Relaxed crystal structures

Y11Al2Ge8 (I4/mmm), relaxed in r2SCAN:
{"group": "I4/mmm", "cell": {"a": 11.021, "c": 16.301}, "sites": [["Y", "4e", 0, 0, 0.335], ["Y", "8h", 0.1755, 0.1755, 0], ["Y", "16n", 0, 0.2521, 0.1909], ["Y", "16n", 0, 0.3306, 0.3987], ["Al", "8h", 0.3796, 0.3796, 0], ["Ge", "4d", 0, 0.5, 0.25], ["Ge", "4e", 0, 0, 0.1198], ["Ge", "8i", 0.3541, 0, 0], ["Ge", "16m", 0.206, 0.206, 0.3234]]}

LiYGe (P-62m), relaxed in r2SCAN:
{"group": "P-62m", "cell": {"a": 7.087, "c": 4.232}, "sites": [["Y", "3g", 0.5779, 0, 0.5], ["Li", "3f", 0.2326, 0, 0], ["Ge", "2c", "1/3", "2/3", 0], ["Ge", "1b", 0, 0, 0.5]]}

LiYGe (Pnma), relaxed in r2SCAN:
{"group": "Pnma", "cell": {"a": 7.158, "b": 4.328, "c": 7.75}, "sites": [["Y", "4c", 0.0093, 0.25, 0.7106], ["Li", "4c", 0.1679, 0.25, 0.0733], ["Ge", "4c", 0.2641, 0.25, 0.4042]]}

YAlAs2 (P3m1), relaxed in r2SCAN:
{"group": "P3m1", "cell": {"a": 4.078, "c": 6.812}, "sites": [["As", "1b", "1/3", "2/3", 0], ["Al", "1a", 0, 0, 0.1475], ["As", "1a", 0, 0, 0.4925], ["Y", "1c", "2/3", "1/3", 0.7031]]}

LiYGe (F-43m), relaxed in r2SCAN:
{"group": "F-43m", "cell": {"a": 6.599}, "sites": [["Y", "4a", 0, 0, 0], ["Li", "4b", 0.5, 0.5, 0.5], ["Ge", "4c", 0.25, 0.25, 0.25]]}

YGeTe3 (P-31m), relaxed in r2SCAN:
{"group": "P-31m", "cell": {"a": 7.363, "c": 7.55}, "sites": [["Y", "2c", "1/3", "2/3", 0], ["Ge", "2e", 0, 0, 0.1595], ["Te", "6k", 0.3375, 0, 0.2577]]}

YGeTe3 (C2/m), relaxed in r2SCAN:
{"group": "C2/m", "cell": {"a": 7.36, "b": 12.753, "c": 8.053, "beta": 107.63}, "sites": [["Y", "4g", 0, 0.3332, 0], ["Ge", "4i", 0.0523, 0, 0.1569], ["Te", "4i", 0.7469, 0, 0.2538], ["Te", "8j", 0.2527, 0.1686, 0.2535]]}

YGeTe3 (P21/c), relaxed in r2SCAN:
{"group": "P2_1/n", "cell": {"a": 10.996, "b": 7.935, "c": 7.303, "beta": 92.49}, "sites": [["Y", "4e", 0.2505, 0.3784, 0.9423], ["Ge", "4e", 0.0602, 0.398, 0.4231], ["Te", "4e", 0.2616, 0.5372, 0.3372], ["Te", "4e", 0.9199, 0.3019, 0.1525], ["Te", "4e", 0.0729, 0.1668, 0.6717]]}

YGeTe3 (P-31c), relaxed in r2SCAN:
{"group": "P-31c", "cell": {"a": 7.366, "c": 15.038}, "sites": [["Y", "2a", 0, 0, 0.25], ["Y", "2c", "1/3", "2/3", 0.25], ["Ge", "4f", "2/3", "1/3", 0.3301], ["Te", "12i", 0.004, 0.3332, 0.3792]]}
